Relaxed structures: Fm-3m LaP(100) on Fd-3m Si(100)

4 cells of LaP(100) on 5 of Si(100), with [01-1] along [01-3]; the film is strained by +0.4% and +0.4% in the plane and +0.2% along its normal. The learned potential PET-MAD placed the film on the substrate, for up to three pairs of terminations. DFT then relaxed up to 6 Å on each side of the interface, with the rest of the substrate held and the rest of the film rigid, and the same atoms of each slab alone.

The interface (10 H, 32 La, 32 P and 85 Si atoms), relaxed in r2SCAN+rVV10:
159
Lattice="3.8403 7.6806 0 -7.6806 3.8403 0 0 0 60.48" pbc="T T F"
H -1.918 1.659 7.098
H -5.758 5.5 7.098
H -1.918 5.5 7.098
H 1.923 5.5 7.098
H -1.918 9.34 7.098
H -5.766 3.691 8.248
H -1.926 3.691 8.248
H -5.766 7.531 8.248
H -1.926 7.531 8.248
H 1.915 7.531 8.248
Si -1.921 2.223 8.472
Si -5.761 6.063 8.472
Si -1.92 6.063 8.472
Si 1.92 6.063 8.472
Si -1.921 9.904 8.472
Si -0.001 1.895 9.763
Si -3.842 5.736 9.763
Si -0.001 5.736 9.763
Si -3.842 9.576 9.763
Si -0.001 9.576 9.763
Si -3.84 3.818 11.119
Si 0 3.818 11.119
Si -3.84 7.658 11.119
Si 0 7.658 11.119
Si -3.84 11.498 11.119
Si -5.761 3.842 12.475
Si -1.921 3.842 12.475
Si 1.92 3.842 12.475
Si -1.921 7.683 12.475
Si 1.92 7.683 12.475
Si -1.92 1.92 13.83
Si -5.76 5.76 13.83
Si -1.92 5.76 13.83
Si 1.92 5.76 13.83
Si -1.92 9.601 13.83
Si -3.84 1.92 15.187
Si 0 1.92 15.187
Si -3.84 5.76 15.187
Si 0 5.76 15.187
Si -3.84 9.601 15.187
Si 0 0 16.545
Si -3.84 3.84 16.545
Si 0 3.84 16.545
Si -3.84 7.681 16.545
Si 0 7.681 16.545
Si -5.76 3.84 17.903
Si -1.92 3.84 17.903
Si 1.92 3.84 17.903
Si -1.92 7.681 17.903
Si 1.92 7.681 17.903
Si -1.92 1.92 19.261
Si -5.76 5.76 19.261
Si -1.92 5.76 19.261
Si 1.92 5.76 19.261
Si -1.92 9.601 19.261
Si -3.84 1.92 20.618
Si 0 1.92 20.618
Si -3.84 5.76 20.618
Si 0 5.76 20.618
Si -3.84 9.601 20.618
Si 0 0 21.976
Si -3.84 3.84 21.976
Si 0 3.84 21.976
Si -3.84 7.681 21.976
Si 0 7.681 21.976
Si -5.76 3.84 23.334
Si -1.92 3.84 23.334
Si 1.92 3.84 23.334
Si -1.92 7.681 23.334
Si 1.92 7.681 23.334
Si -1.92 1.92 24.692
Si -5.76 5.76 24.692
Si -1.92 5.76 24.692
Si 1.92 5.76 24.692
Si -1.92 9.601 24.692
Si -0.014 1.839 26.015
Si -0.02 5.707 26.035
Si -3.853 1.977 26.052
Si -3.811 5.79 26.051
Si -3.817 9.627 26.102
Si -0.052 3.721 27.34
Si -0.027 7.676 27.307
Si -3.76 7.687 27.443
Si -7.654 3.87 27.514
Si -3.8 3.912 27.453
Si -5.78 7.619 28.587
Si 1.826 7.689 28.716
Si -1.822 7.652 28.843
Si -1.879 3.759 28.876
Si -5.68 4.017 28.857
Si 1.324 5.673 29.711
Si -1.358 9.7 29.942
Si -2.837 1.795 30.049
Si -1.058 5.637 30.089
Si -6.051 6.023 30.215
La -4.393 4.038 32.229
P -5.226 6.898 32.237
P -1.445 5.185 32.299
La -2.408 8.027 32.275
P 0.637 8.956 32.316
La -0.427 2.177 32.374
La 1.536 6.119 32.543
P -3.39 10.867 32.486
P -0.394 2.226 35.347
P -4.226 4.094 35.267
La -1.376 5.085 35.345
La -5.214 6.956 35.321
P -2.302 7.954 35.285
P 1.511 5.975 35.413
La 0.561 8.934 35.36
La -3.256 10.825 35.371
La -0.401 2.192 38.351
La -4.242 4.112 38.351
P -1.362 5.072 38.351
La 1.519 6.032 38.351
P -5.202 6.993 38.351
La -2.322 7.953 38.351
P 0.559 8.913 38.351
P -3.282 10.833 38.351
P -0.401 2.192 41.383
P -4.242 4.112 41.383
La -1.362 5.072 41.383
P 1.519 6.032 41.383
La -5.202 6.993 41.383
P -2.322 7.953 41.383
La 0.559 8.913 41.383
La -3.282 10.833 41.383
La -0.401 2.192 44.415
La -4.242 4.112 44.415
P -1.362 5.072 44.415
La 1.519 6.032 44.415
P -5.202 6.993 44.415
La -2.322 7.953 44.415
P 0.559 8.913 44.415
P -3.282 10.833 44.415
P -0.401 2.192 47.447
P -4.242 4.112 47.447
La -1.362 5.072 47.447
P 1.519 6.032 47.447
La -5.202 6.993 47.447
P -2.322 7.953 47.447
La 0.559 8.913 47.447
La -3.282 10.833 47.447
La -0.399 2.199 50.427
La -4.239 4.119 50.427
La 1.521 6.039 50.427
La -2.319 7.96 50.427
P -1.366 5.079 50.453
P -5.206 6.999 50.453
P 0.554 8.919 50.453
P -3.286 10.839 50.453
P -0.401 2.202 53.422
P -4.242 4.122 53.422
La -1.358 5.083 53.363
P 1.519 6.042 53.422
La -5.199 7.003 53.363
P -2.321 7.962 53.422
La 0.562 8.924 53.363
La -3.279 10.844 53.363

The strained slab of Fm-3m LaP(100) alone (32 La and 32 P atoms), relaxed in r2SCAN+rVV10:
64
Lattice="3.8403 7.6806 0 -7.6806 3.8403 0 0 0 34.56" pbc="T T F"
P -1.367 5.064 6.744
P -5.208 6.985 6.744
P 0.553 8.905 6.744
P -3.287 10.825 6.744
La -0.407 2.184 6.768
La -4.247 4.104 6.768
La 1.513 6.024 6.768
La -2.327 7.944 6.768
P -0.407 2.182 9.707
P -4.247 4.102 9.707
La -1.367 5.062 9.708
P 1.513 6.022 9.707
La -5.207 6.982 9.708
P -2.327 7.943 9.707
La 0.553 8.902 9.708
La -3.287 10.822 9.708
La -0.407 2.179 12.732
La -4.247 4.099 12.732
P -1.367 5.059 12.732
La 1.513 6.019 12.732
P -5.208 6.979 12.732
La -2.327 7.939 12.732
P 0.553 8.899 12.732
P -3.288 10.819 12.732
P -0.407 2.179 15.764
P -4.247 4.099 15.764
La -1.367 5.059 15.764
P 1.513 6.019 15.764
La -5.208 6.979 15.764
P -2.327 7.939 15.764
La 0.553 8.899 15.764
La -3.288 10.819 15.764
La -0.407 2.179 18.796
La -4.247 4.099 18.796
P -1.367 5.059 18.796
La 1.513 6.019 18.796
P -5.208 6.979 18.796
La -2.327 7.939 18.796
P 0.553 8.899 18.796
P -3.288 10.819 18.796
P -0.407 2.179 21.828
P -4.247 4.099 21.828
La -1.367 5.059 21.828
P 1.513 6.019 21.828
La -5.208 6.979 21.828
P -2.327 7.939 21.828
La 0.553 8.899 21.828
La -3.288 10.819 21.828
La -0.405 2.185 24.808
La -4.245 4.106 24.808
P -1.372 5.065 24.834
La 1.515 6.026 24.808
P -5.212 6.985 24.834
La -2.325 7.946 24.808
P 0.548 8.906 24.834
P -3.292 10.826 24.834
La -1.364 5.07 27.744
La -5.204 6.99 27.744
La 0.556 8.91 27.744
La -3.284 10.83 27.744
P -0.407 2.188 27.803
P -4.247 4.108 27.803
P 1.513 6.029 27.803
P -2.327 7.949 27.803
